Relaxed crystal structures

Ti4In2CN (P-3m1), relaxed in r2SCAN:
{"group": "P-3m1", "cell": {"a": 3.114, "c": 13.991}, "sites": [["Ti", "2d", "1/3", "2/3", 0.0797], ["Ti", "2d", "1/3", "2/3", 0.4229], ["In", "2d", "1/3", "2/3", 0.7478], ["C", "1a", 0, 0, 0], ["N", "1b", 0, 0, 0.5]]}

Ti4In2ON (P-3m1), relaxed in r2SCAN:
{"group": "P-3m1", "cell": {"a": 3.053, "c": 14.151}, "sites": [["Ti", "2d", "1/3", "2/3", 0.0843], ["Ti", "2d", "1/3", "2/3", 0.4203], ["In", "2d", "1/3", "2/3", 0.749], ["O", "1a", 0, 0, 0], ["N", "1b", 0, 0, 0.5]]}
